Relaxed structures from a DFT study of an N dangling bond (backed by three Ga) near the interface of Si3N4 on the polar faces of Al0.25Ga0.75N

They can include metastable forms and reference structures, such as a clean host or a free molecule. Learned potentials proposed many of the starting structures, and made any amorphous part.

A periodic cell (Al20Ga55H20N146Si50, charge -1), relaxed in r2SCAN:
291
Lattice="11.4786 0 0 -0.4415 11.4701 0 -0.3003 -0.2072 23.7841" pbc="T T T"
H 7.331 10.261 0.008
N 10.198 1.196 0.465
N 0.05 6.625 0.539
N 9.175 4.394 0.69
N 6.99 1.97 0.788
N 3.831 2.709 0.839
N 0.751 3.518 0.841
N 6.086 5.012 0.783
N 2.13 8.893 0.841
N 10.563 9.668 0.816
N 4.303 11.076 0.774
N 1.635 0.407 0.946
N 8.303 7.323 0.927
N 5.238 8.031 0.908
N 3.102 5.8 0.96
N 7.476 10.404 0.997
Ga 8.74 2.499 1.238
Al 0.403 1.672 1.348
Ga 10.056 7.832 1.28
Al 9.252 10.95 1.304
Ga 6.552 0.253 1.406
Ga 3.359 0.885 1.435
Ga 5.693 3.184 1.403
Ga 10.946 4.877 1.399
Ga 7.849 5.611 1.445
Ga 1.785 7.045 1.375
Al 0.831 10.172 1.405
Ga 2.578 4.093 1.46
Al 4.77 6.263 1.453
Ga 7.045 8.559 1.477
Ga 3.913 9.318 1.487
N 9.232 10.931 3.228
N 0.359 1.748 3.268
N 8.793 2.502 3.253
N 10.967 4.838 3.315
N 10.12 7.84 3.296
N 0.864 10.072 3.321
N 6.529 0.198 3.362
N 3.491 0.946 3.383
N 5.658 3.307 3.364
N 2.576 4.047 3.409
N 7.82 5.509 3.398
N 4.826 6.318 3.379
N 1.74 7.105 3.376
N 6.939 8.611 3.436
N 3.896 9.314 3.417
Ga 1.683 0.436 3.91
Ga 10.097 1.229 3.934
Ga 7 2.001 3.921
Ga 9.2 4.276 3.95
Al 3.045 5.823 3.918
Ga 8.332 7.333 3.916
Ga 10.547 9.632 3.916
Ga 7.453 10.411 3.945
Ga 3.902 2.744 3.985
Ga 0.802 3.513 3.96
Al 6.09 5.043 3.976
Ga -0.036 6.61 3.983
Al 5.225 8.074 3.999
Al 2.138 8.85 3.989
Ga 4.349 11.134 4.022
N 1.694 0.454 5.891
N 10.099 1.221 5.894
N 6.989 1.95 5.901
N 3.895 2.742 5.933
N 0.776 3.536 5.922
N 9.258 4.289 5.908
N 6.101 5.033 5.867
N 2.998 5.837 5.851
N -0.028 6.549 5.945
N 8.336 7.353 5.891
N 5.189 8.122 5.889
N 2.164 8.847 5.897
N 10.538 9.648 5.88
N 7.424 10.45 5.913
N 4.37 11.123 5.981
Al 6.551 0.204 6.521
Ga 8.763 2.492 6.507
Ga 5.67 3.25 6.529
Ga 2.57 4.045 6.518
Al 10.984 4.796 6.519
Ga 7.876 5.556 6.478
Ga 4.774 6.315 6.511
Al 1.72 7.089 6.485
Ga 10.108 7.865 6.512
Ga 6.982 8.633 6.481
Al 3.895 9.359 6.515
Ga 0.83 10.138 6.541
Ga 9.21 10.908 6.531
Ga 3.454 0.955 6.556
Ga 0.385 1.731 6.552
N 6.537 0.21 8.431
N 10.994 4.785 8.42
N 7.827 5.549 8.426
N 1.727 7.092 8.38
N 6.946 8.62 8.439
N 3.922 9.325 8.411
N 3.422 0.996 8.525
N 0.418 1.695 8.53
N 8.758 2.496 8.456
N 5.631 3.277 8.493
N 2.612 4.002 8.485
N 4.827 6.311 8.477
N 10.106 7.906 8.466
N 0.847 10.187 8.521
N 9.212 10.91 8.491
Ga 9.198 4.309 9.021
Al 6.109 5.029 9.042
Ga -0.04 6.6 9.02
Ga 8.315 7.355 9.004
Al 5.224 8.087 9.021
Ga 10.088 1.23 9.105
Ga 6.981 1.992 9.087
Al 3.899 2.752 9.099
Ga 0.842 3.513 9.129
Ga 3.021 5.811 9.086
Ga 2.154 8.854 9.107
Ga 7.428 10.401 9.074
Ga 4.31 11.13 9.059
Al 1.718 0.449 9.165
Ga 10.559 9.686 9.179
N 9.194 4.312 10.949
N 6.129 5 10.941
N -0.017 6.641 10.947
N 8.343 7.379 10.918
N 5.211 8.086 10.912
N 3.901 2.763 11.002
N 2.964 5.841 11.037
N 7.43 10.408 11.042
N 4.263 11.047 11.004
N 1.687 0.452 11.094
N 10.069 1.293 11.053
N 7.039 1.978 11.063
N 0.817 3.493 11.133
N 2.179 8.805 11.08
N 10.558 9.752 11.206
Ga 10.966 4.866 11.524
Ga 6.465 0.164 11.588
Al 8.786 2.578 11.576
Ga 5.67 3.228 11.626
Ga 7.861 5.62 11.579
Ga 4.784 6.272 11.552
Ga 10.097 7.898 11.599
Ga 6.984 8.593 11.558
Al 3.928 9.266 11.602
Ga 3.476 0.966 11.708
Al 0.352 1.705 11.652
Al 1.668 7.07 11.676
Ga 9.131 11.022 11.75
Ga 2.603 4.057 11.781
Ga 0.942 10.115 11.867
H 0.229 1.511 13.231
H 3.723 1.123 13.287
N 6.093 0.01 13.421
N 8.942 2.947 13.384
N 6.978 8.284 13.448
N 10.79 5.204 13.453
N 8.072 5.773 13.497
N 5.005 6.114 13.452
N 1.39 7.154 13.549
N 9.988 7.82 13.495
N 4.055 8.696 13.554
N 5.572 3.146 13.725
N 2.948 4.282 13.657
N 9.021 -0.002 13.803
N 1.568 9.834 13.819
H 6.545 3.398 13.94
H -0.019 4.538 13.872
Si 9.145 4.568 13.934
H 4.258 9.631 13.947
Si 8.392 7.418 14.009
Si 5.487 7.623 14.043
Si -0.218 6.845 14.12
Si 4.551 4.662 14.21
H 0.442 2.654 14.298
Si 2.379 8.347 14.318
Si 5.603 1.346 14.446
H 9.32 10.974 14.355
Si 6.956 11.186 14.485
Si 8.839 1.724 14.564
N 0.547 3.394 15.005
N 7.259 1.389 15.141
Si 2.168 3.907 15.121
Si 0.89 10.605 15.115
N 1.522 0.808 15.378
N 10.665 10.651 15.539
N 9.197 4.323 15.602
N 3.365 2.745 15.706
N 8.461 7.859 15.718
N 4.656 0.471 15.768
N 10.094 1.841 15.767
N 5.686 7.662 15.755
N 6.586 10.181 15.79
N 4.702 4.845 15.942
N -0.39 6.799 15.873
Si 10.612 3.463 16.031
N 2.804 8.051 16.006
Si -0.104 0.812 16.142
Si 3.019 1.184 16.143
H 9.03 5.113 16.212
N 1.944 5.262 16.247
Si 7.033 8.593 16.303
Si 4.368 7.935 16.75
Si 4.534 3.355 16.837
Si 9.8 7.591 16.763
N 1.278 10.024 16.754
Si 5.266 10.873 16.78
H 6.423 2.079 16.925
Si 0.495 5.76 17.012
Si 3.438 5.404 17.056
Si -0.373 10.204 17.164
N 4.24 9.584 17.382
N 11.069 4.218 17.469
Si 2.504 9.169 17.458
N 5.694 2.38 17.578
H 6.809 6.073 17.742
N 2.595 1.36 17.79
N 10.291 8.924 17.805
N -0.145 0.327 17.864
N 6.847 0.135 18.026
N 9.396 6.442 17.957
N 4.052 6.71 17.953
N 7.083 8.775 18.014
N 3.488 4.012 18.051
H 2.042 0.622 18.201
N 0.605 6.755 18.445
H 8.73 2.153 18.528
Si 7.931 6.017 18.693
Si 7.367 10.374 18.733
Si 2.671 2.74 18.796
Si 10.059 3.898 18.915
Si 5.908 1.292 19.011
N 9.642 2.218 18.974
N 8.357 4.444 19.217
Si 10.569 6.521 19.242
N 2.105 8.856 19.191
Si 10.358 0.696 19.282
N 8.972 10.687 19.352
Si 10.097 9.301 19.518
Si 6.508 8.142 19.594
Si 4.279 6.29 19.681
N 4.971 -0.047 19.802
N 1.298 3.033 19.823
Si 1.606 7.274 19.801
N 10.939 4.982 19.932
N 3.815 2.314 19.979
N 5.425 4.915 20.018
N 2.569 5.867 20.128
N 7.506 6.891 20.145
N 4.894 7.937 20.125
N 6.399 2.489 20.231
N 9.904 7.773 20.189
N 6.628 9.781 20.169
Si 7.114 4.054 20.314
N 2.14 0.329 20.363
Si 1.715 10.073 20.438
Si 1.129 4.658 20.475
N -0.03 9.901 20.452
Si 4.893 3.385 20.618
Si 3.771 0.753 20.654
Si 4.785 9.756 20.658
Si 1.124 1.604 20.912
N 10.984 0.948 20.996
H -0.39 10.709 20.976
N 0.716 7.374 21.42
Si 8.707 7.416 21.386
H 0.168 8.233 21.381
N 3.138 9.889 21.526
Si 7.274 10.155 21.76
N 8.348 0.353 21.984
N 7.349 4.327 22.046
N 8.293 8.873 22.124
N 0.788 4.832 22.185
N 9.568 6.036 22.212
N 4.07 0.95 22.331
H 7.543 0.906 22.301
N 4.509 3.654 22.273
N 5.534 10.176 22.252
Si 9.801 1.281 22.377
N 1.668 2.3 22.397
N 10.114 3.054 22.378
H 5.461 6.139 22.405
Si -0.154 6.242 22.513
Si 8.958 4.431 22.708
Si 5.769 4.758 22.821
Si 4.052 10.835 22.812
Si 3.424 2.419 22.904
Si 0.371 3.357 22.902
H 1.902 8.661 23.603
H 10.189 9.447 23.576
H 4.965 7.862 23.67

A periodic cell (Al20Ga55H20N146Si50, net moment 1 μB), relaxed in r2SCAN:
291
Lattice="11.4786 0 0 -0.4415 11.4701 0 -0.3003 -0.2072 23.7841" pbc="T T T"
H 7.279 10.357 0.006
N 10.202 1.201 0.469
N 0.056 6.63 0.534
N 9.179 4.398 0.68
N 6.992 1.983 0.777
N 3.834 2.717 0.832
N 0.753 3.524 0.836
N 6.091 5.026 0.762
N 2.132 8.9 0.831
N 10.574 9.691 0.802
N 4.306 11.083 0.775
N 1.641 0.421 0.938
N 3.107 5.805 0.936
N 5.243 8.041 0.886
N 8.334 7.36 0.994
N 7.473 10.435 0.993
Ga 8.744 2.494 1.239
Al 0.409 1.681 1.35
Ga 10.154 7.864 1.284
Al 9.257 10.969 1.304
Ga 6.538 0.282 1.42
Ga 3.363 0.897 1.435
Ga 5.69 3.189 1.393
Ga 10.954 4.874 1.396
Ga 7.838 5.561 1.43
Al 4.769 6.27 1.44
Ga 1.801 7.051 1.368
Al 0.848 10.192 1.403
Ga 2.582 4.1 1.452
Ga 7 8.629 1.474
Ga 3.908 9.331 1.485
N 8.793 2.513 3.247
N 9.233 10.938 3.221
N 0.361 1.755 3.266
N 10.968 4.846 3.306
N 10.112 7.846 3.269
N 0.866 10.078 3.314
N 6.529 0.207 3.365
N 3.493 0.956 3.38
N 5.664 3.32 3.351
N 2.579 4.058 3.399
N 7.827 5.54 3.362
N 4.828 6.329 3.362
N 1.741 7.113 3.364
N 6.95 8.615 3.409
N 3.901 9.32 3.41
Ga 1.687 0.446 3.915
Ga 10.101 1.241 3.936
Ga 7 2.013 3.926
Ga 9.207 4.284 3.945
Al 3.046 5.83 3.919
Ga 8.335 7.347 3.945
Ga 10.551 9.65 3.916
Ga 7.458 10.429 3.949
Ga 3.905 2.755 3.984
Ga 0.808 3.518 3.961
Al 6.088 5.056 3.966
Ga -0.029 6.611 3.979
Al 5.224 8.079 3.995
Al 2.141 8.857 3.988
Ga 4.347 11.143 4.027
N 3.002 5.844 5.844
N 1.696 0.46 5.888
N 10.1 1.227 5.888
N 6.99 1.957 5.897
N 3.898 2.751 5.926
N 0.778 3.544 5.916
N 9.255 4.299 5.895
N 6.109 5.043 5.851
N -0.028 6.559 5.932
N 8.338 7.361 5.89
N 5.197 8.13 5.878
N 2.168 8.852 5.89
N 10.539 9.651 5.87
N 7.425 10.453 5.905
N 4.372 11.129 5.978
Al 6.551 0.211 6.523
Ga 8.764 2.499 6.508
Ga 5.672 3.259 6.529
Ga 2.572 4.052 6.519
Al 10.985 4.802 6.516
Ga 7.877 5.56 6.486
Ga 4.778 6.321 6.51
Al 1.723 7.096 6.486
Ga 10.114 7.873 6.52
Ga 6.982 8.642 6.492
Al 3.898 9.364 6.516
Ga 0.834 10.144 6.543
Ga 9.213 10.914 6.533
Ga 3.456 0.963 6.559
Ga 0.387 1.737 6.554
N 6.54 0.214 8.428
N 10.994 4.791 8.413
N 7.829 5.554 8.424
N 1.728 7.095 8.376
N 6.948 8.624 8.439
N 3.925 9.327 8.407
N 3.425 1 8.522
N 0.42 1.7 8.526
N 8.76 2.502 8.45
N 5.633 3.283 8.488
N 2.613 4.006 8.481
N 4.83 6.315 8.47
N 10.108 7.91 8.464
N 0.849 10.19 8.518
N 9.214 10.913 8.486
Ga 9.201 4.312 9.025
Al 6.11 5.033 9.046
Ga -0.038 6.603 9.023
Ga 8.317 7.359 9.01
Al 5.225 8.09 9.025
Ga 10.089 1.234 9.106
Ga 6.983 1.996 9.088
Al 3.9 2.756 9.1
Ga 0.843 3.517 9.13
Ga 3.023 5.815 9.087
Ga 2.156 8.857 9.109
Ga 7.43 10.406 9.078
Ga 4.312 11.133 9.06
Al 1.72 0.453 9.166
Ga 10.561 9.691 9.184
N 9.195 4.312 10.949
N 6.13 5.001 10.94
N -0.017 6.642 10.947
N 8.345 7.381 10.92
N 5.212 8.087 10.913
N 3.903 2.765 11
N 2.966 5.841 11.035
N 7.432 10.409 11.041
N 4.264 11.048 11.002
N 1.688 0.454 11.092
N 10.07 1.294 11.051
N 7.04 1.979 11.061
N 0.818 3.495 11.13
N 2.18 8.805 11.079
N 10.559 9.753 11.206
Ga 10.967 4.867 11.526
Ga 6.466 0.165 11.588
Al 8.787 2.578 11.577
Ga 5.671 3.229 11.628
Ga 7.862 5.62 11.581
Ga 4.785 6.272 11.555
Ga 10.099 7.9 11.603
Ga 6.984 8.595 11.562
Al 3.929 9.267 11.604
Ga 3.478 0.968 11.707
Al 0.353 1.707 11.653
Al 1.669 7.07 11.676
Ga 2.604 4.058 11.782
Ga 9.132 11.024 11.753
Ga 0.944 10.116 11.867
H 0.229 1.512 13.231
H 3.727 1.124 13.287
N 6.093 0.004 13.42
N 8.941 2.944 13.385
N 10.791 5.201 13.454
N 8.073 5.771 13.498
N 5.006 6.11 13.453
N 1.391 7.151 13.55
N 9.99 7.818 13.497
N 6.978 8.283 13.45
N 4.055 8.693 13.556
N 5.573 3.142 13.725
N 2.948 4.277 13.658
N 9.021 -0.005 13.803
N 1.569 9.831 13.818
H 6.545 3.393 13.941
H -0.018 4.534 13.873
Si 9.145 4.565 13.935
H 4.258 9.628 13.949
Si 8.393 7.416 14.009
Si 5.487 7.619 14.044
Si -0.217 6.842 14.12
Si 4.552 4.657 14.211
H 0.44 2.651 14.299
Si 2.38 8.344 14.317
Si 5.601 1.34 14.444
H 9.319 10.969 14.354
Si 6.955 11.181 14.485
Si 8.836 1.72 14.565
N 0.547 3.389 15.008
N 7.257 1.383 15.143
Si 2.168 3.901 15.122
Si 0.889 10.601 15.113
N 1.519 0.803 15.378
N 10.663 10.645 15.539
N 9.197 4.32 15.604
N 3.365 2.739 15.708
N 8.461 7.856 15.719
N 4.655 0.463 15.769
N 10.09 1.836 15.771
N 5.685 7.655 15.756
N 6.587 10.176 15.792
N 4.704 4.837 15.944
N -0.389 6.793 15.875
Si 10.611 3.458 16.032
N 2.803 8.046 16.007
Si -0.107 0.806 16.14
Si 3.018 1.177 16.142
H 9.031 5.112 16.21
N 1.943 5.255 16.252
Si 7.032 8.587 16.302
Si 4.367 7.929 16.749
Si 4.536 3.345 16.838
Si 9.8 7.585 16.759
N 1.278 10.02 16.755
Si 5.265 10.864 16.779
H 6.422 2.066 16.924
Si 0.493 5.754 17.012
Si 3.439 5.395 17.055
Si -0.372 10.197 17.16
N 4.241 9.576 17.387
N 11.066 4.212 17.474
Si 2.505 9.165 17.454
N 5.695 2.367 17.581
H 6.802 6.059 17.721
N 2.591 1.351 17.79
N 10.294 8.915 17.807
N -0.15 0.317 17.866
N 6.852 0.12 18.035
N 9.391 6.441 17.959
N 4.051 6.703 17.954
N 7.081 8.765 18.017
N 3.491 4.005 18.055
H 2.031 0.616 18.195
H 8.745 2.139 18.5
N 0.596 6.748 18.452
Si 7.923 6 18.672
Si 7.37 10.36 18.741
Si 2.667 2.733 18.792
Si 10.056 3.889 18.913
Si 5.914 1.278 19.01
N 9.638 2.207 18.984
N 8.35 4.43 19.203
Si 10.558 6.519 19.245
N 2.106 8.849 19.193
Si 10.357 0.686 19.281
N 8.975 10.673 19.37
Si 10.103 9.294 19.512
Si 6.501 8.125 19.585
Si 4.272 6.279 19.676
N 4.976 -0.063 19.811
N 1.292 3.028 19.821
Si 1.603 7.268 19.796
N 10.923 4.979 19.942
N 3.805 2.305 19.981
N 5.423 4.905 20.02
N 2.562 5.86 20.129
N 7.494 6.865 20.132
N 4.89 7.927 20.129
N 6.394 2.477 20.232
N 9.883 7.775 20.2
N 6.644 9.754 20.184
Si 7.108 4.042 20.299
N 2.139 0.319 20.365
Si 1.715 10.064 20.437
Si 1.123 4.654 20.469
N -0.03 9.888 20.46
Si 4.889 3.373 20.611
Si 3.771 0.744 20.65
Si 4.777 9.738 20.661
Si 1.124 1.597 20.908
N 10.985 0.937 20.999
H -0.388 10.703 20.974
N 0.706 7.368 21.417
Si 8.682 7.371 21.373
H 0.165 8.233 21.379
N 3.135 9.878 21.534
Si 7.253 10.112 21.782
N 8.36 0.3 22.011
N 7.348 4.319 22.037
N 0.78 4.828 22.183
N 9.55 6.027 22.234
N 8.21 8.771 22.207
N 4.069 0.945 22.329
H 7.556 0.852 22.335
N 4.505 3.651 22.267
N 5.526 10.156 22.264
Si 9.806 1.262 22.373
N 1.667 2.296 22.394
N 10.11 3.039 22.376
H 5.47 6.144 22.39
Si -0.154 6.24 22.503
Si 8.957 4.403 22.693
Si 5.764 4.755 22.793
Si 4.044 10.833 22.812
Si 3.421 2.416 22.896
Si 0.371 3.351 22.896
H 4.955 7.881 23.648
H 1.906 8.672 23.593
H 10.22 9.472 23.562

A periodic cell (Al20Ga55H20N146Si50, charge +1), relaxed in r2SCAN:
291
Lattice="11.4786 0 0 -0.4415 11.4701 0 -0.3003 -0.2072 23.7841" pbc="T T T"
H 7.278 10.324 0.005
N 10.202 1.199 0.462
N 0.051 6.63 0.532
N 9.177 4.397 0.681
N 6.99 1.976 0.772
N 3.834 2.714 0.833
N 0.751 3.522 0.837
N 6.09 5.021 0.767
N 2.133 8.898 0.83
N 10.571 9.682 0.804
N 4.304 11.081 0.774
N 8.323 7.348 0.931
N 5.242 8.037 0.889
N 1.641 0.418 0.957
N 3.098 5.802 0.964
N 7.473 10.421 0.99
Ga 8.738 2.497 1.244
Ga 10.103 7.853 1.284
Al 9.253 10.96 1.302
Ga 6.545 0.271 1.421
Ga 3.373 0.895 1.443
Al 0.396 1.684 1.354
Ga 5.697 3.188 1.399
Ga 10.947 4.875 1.4
Ga 7.847 5.596 1.428
Al 4.781 6.271 1.445
Ga 1.782 7.058 1.378
Al 0.839 10.174 1.406
Ga 2.575 4.082 1.462
Ga 7.027 8.594 1.469
Ga 3.914 9.325 1.488
N 8.793 2.509 3.247
N 9.232 10.936 3.219
N 0.362 1.751 3.265
N 10.968 4.843 3.308
N 10.115 7.845 3.277
N 0.866 10.077 3.313
N 6.529 0.205 3.364
N 3.491 0.952 3.382
N 5.663 3.314 3.354
N 2.579 4.056 3.402
N 7.824 5.531 3.369
N 4.822 6.323 3.362
N 1.743 7.108 3.365
N 6.947 8.612 3.414
N 3.899 9.319 3.411
Ga 1.685 0.442 3.922
Ga 10.097 1.235 3.936
Ga 7.001 2.008 3.93
Ga 9.202 4.282 3.946
Al 3.046 5.827 3.929
Ga 8.334 7.342 3.937
Ga 10.548 9.645 3.917
Ga 7.456 10.421 3.947
Ga 3.907 2.751 3.988
Ga 0.804 3.516 3.964
Al 6.089 5.05 3.968
Ga -0.035 6.61 3.982
Al 5.225 8.079 3.995
Al 2.142 8.856 3.99
Ga 4.349 11.139 4.028
N 3 5.841 5.849
N 1.696 0.458 5.891
N 10.1 1.225 5.888
N 6.99 1.955 5.899
N 3.896 2.748 5.929
N 0.778 3.541 5.918
N 9.255 4.296 5.897
N 6.106 5.04 5.855
N -0.027 6.557 5.935
N 8.338 7.358 5.89
N 5.195 8.126 5.88
N 2.166 8.85 5.891
N 10.539 9.65 5.872
N 7.425 10.451 5.905
N 4.371 11.127 5.98
Al 6.552 0.208 6.522
Ga 8.764 2.496 6.508
Ga 5.672 3.256 6.53
Ga 2.571 4.049 6.522
Al 10.984 4.8 6.516
Ga 7.877 5.559 6.484
Ga 4.778 6.319 6.511
Al 1.722 7.094 6.488
Ga 10.111 7.871 6.517
Ga 6.982 8.638 6.489
Al 3.897 9.361 6.516
Ga 0.832 10.141 6.544
Ga 9.212 10.912 6.531
Ga 3.456 0.96 6.56
Ga 0.386 1.734 6.555
N 6.54 0.211 8.429
N 10.994 4.789 8.415
N 7.829 5.551 8.425
N 1.728 7.093 8.38
N 6.948 8.621 8.438
N 3.924 9.325 8.409
N 3.424 0.999 8.525
N 0.42 1.698 8.529
N 8.76 2.499 8.453
N 5.633 3.28 8.492
N 2.613 4.004 8.486
N 4.829 6.313 8.475
N 10.107 7.907 8.464
N 0.849 10.189 8.521
N 9.214 10.912 8.487
Ga 9.2 4.31 9.022
Al 6.11 5.031 9.042
Ga -0.039 6.601 9.021
Ga 8.317 7.357 9.006
Al 5.226 8.088 9.022
Ga 10.09 1.232 9.105
Ga 6.984 1.993 9.084
Al 3.9 2.753 9.098
Ga 0.842 3.515 9.127
Ga 3.023 5.812 9.085
Ga 2.156 8.855 9.106
Ga 7.431 10.403 9.072
Ga 4.312 11.131 9.057
Al 1.72 0.451 9.166
Ga 10.56 9.688 9.178
N 6.131 5 10.942
N -0.017 6.641 10.949
N 8.345 7.379 10.92
N 5.213 8.084 10.914
N 3.903 2.763 11.006
N 9.195 4.31 10.95
N 2.968 5.838 11.043
N 7.434 10.406 11.039
N 4.265 11.046 11.002
N 1.691 0.454 11.099
N 10.072 1.294 11.054
N 7.041 1.976 11.062
N 0.82 3.496 11.135
N 2.18 8.802 11.08
N 10.559 9.751 11.205
Ga 10.965 4.866 11.521
Ga 4.788 6.271 11.547
Ga 6.469 0.16 11.58
Al 8.788 2.576 11.576
Ga 5.675 3.227 11.616
Ga 7.864 5.619 11.574
Ga 10.098 7.899 11.596
Ga 6.986 8.595 11.556
Al 3.929 9.265 11.598
Ga 3.482 0.962 11.705
Al 0.353 1.707 11.655
Al 1.668 7.069 11.671
Ga 9.134 11.022 11.744
Ga 2.605 4.053 11.767
Ga 0.941 10.115 11.856
H 0.231 1.528 13.237
H 3.755 1.13 13.289
N 6.098 -0.008 13.414
N 8.936 2.945 13.387
N 10.785 5.202 13.454
N 8.067 5.773 13.498
N 5.005 6.107 13.456
N 9.988 7.814 13.496
N 6.975 8.284 13.451
N 1.395 7.139 13.554
N 4.053 8.689 13.557
N 5.576 3.139 13.733
N 2.961 4.274 13.673
N 9.024 -0.006 13.802
N 1.563 9.821 13.818
H 6.553 3.382 13.94
H -0.027 4.533 13.868
Si 9.14 4.564 13.935
H 4.257 9.626 13.945
Si 8.389 7.418 14.009
Si 5.486 7.625 14.044
Si -0.221 6.838 14.12
Si 4.578 4.651 14.221
H 0.439 2.662 14.302
Si 2.38 8.342 14.315
H 9.324 10.968 14.35
Si 5.608 1.331 14.426
Si 6.961 11.174 14.479
Si 8.836 1.716 14.561
N 0.541 3.399 15.016
N 7.256 1.377 15.138
Si 2.151 3.923 15.14
Si 0.885 10.598 15.111
N 1.519 0.803 15.372
N 10.662 10.647 15.541
N 9.192 4.327 15.607
N 3.342 2.762 15.722
N 8.46 7.856 15.72
N 4.653 0.478 15.76
N 10.088 1.84 15.773
N 5.685 7.654 15.758
N 6.584 10.176 15.79
N -0.39 6.797 15.878
Si 10.601 3.462 16.038
N 4.715 4.84 15.951
N 2.805 8.046 16.01
Si -0.11 0.809 16.137
Si 3.018 1.178 16.129
H 9.022 5.121 16.209
N 1.945 5.27 16.262
Si 7.032 8.588 16.302
Si 4.545 3.353 16.844
Si 9.798 7.589 16.761
Si 4.37 7.934 16.751
N 1.277 10.024 16.754
Si 5.268 10.875 16.773
H 6.424 2.066 16.921
Si 0.486 5.76 17.017
Si 3.445 5.405 17.061
Si -0.372 10.201 17.161
N 4.237 9.586 17.377
N 11.063 4.218 17.48
Si 2.502 9.17 17.456
N 5.692 2.362 17.576
H 6.804 6.063 17.73
N 2.59 1.358 17.78
N 10.297 8.918 17.809
N -0.146 0.322 17.867
N 6.848 0.125 18.03
N 9.394 6.448 17.967
N 4.056 6.71 17.958
N 7.081 8.768 18.017
N 3.492 4.007 18.052
H 1.992 0.637 18.16
H 8.743 2.142 18.506
N 0.599 6.748 18.459
Si 7.926 6.005 18.681
Si 7.369 10.365 18.736
Si 2.668 2.733 18.794
Si 10.053 3.891 18.918
Si 5.91 1.278 19.013
N 9.639 2.211 18.983
N 8.357 4.438 19.214
N 2.106 8.851 19.19
Si 10.359 0.692 19.283
Si 10.561 6.53 19.252
N 8.975 10.679 19.366
Si 10.101 9.304 19.511
Si 6.505 8.136 19.588
Si 4.28 6.286 19.681
N 4.976 -0.063 19.809
N 1.3 3.033 19.825
Si 1.609 7.273 19.801
N 10.936 4.986 19.943
N 3.818 2.303 19.968
N 5.426 4.908 20.011
N 2.569 5.863 20.129
N 7.497 6.876 20.141
N 4.893 7.933 20.129
N 6.398 2.48 20.226
N 9.877 7.782 20.201
N 6.643 9.765 20.179
Si 7.114 4.042 20.306
N 2.139 0.325 20.354
Si 1.715 10.069 20.434
Si 1.142 4.658 20.477
N -0.029 9.889 20.459
Si 3.772 0.744 20.649
Si 4.892 3.378 20.611
Si 4.777 9.742 20.661
Si 1.123 1.597 20.91
N 10.985 0.938 20.998
H -0.391 10.7 20.981
N 0.703 7.369 21.411
Si 8.682 7.378 21.385
H 0.171 8.24 21.383
N 3.134 9.882 21.53
Si 7.252 10.141 21.774
N 8.352 0.323 22.001
N 7.349 4.321 22.037
N 0.789 4.829 22.186
N 9.562 6.023 22.218
N 8.236 8.809 22.184
N 4.069 0.946 22.326
H 7.555 0.871 22.35
N 4.503 3.653 22.264
N 5.527 10.163 22.258
Si 9.805 1.268 22.378
N 1.665 2.291 22.398
N 10.114 3.044 22.37
H 5.465 6.138 22.389
Si -0.149 6.241 22.512
Si 8.956 4.403 22.701
Si 5.766 4.755 22.804
Si 4.045 10.835 22.815
Si 3.425 2.416 22.899
Si 0.371 3.35 22.9
H 1.907 8.666 23.593
H 10.214 9.461 23.564
H 4.959 7.876 23.651
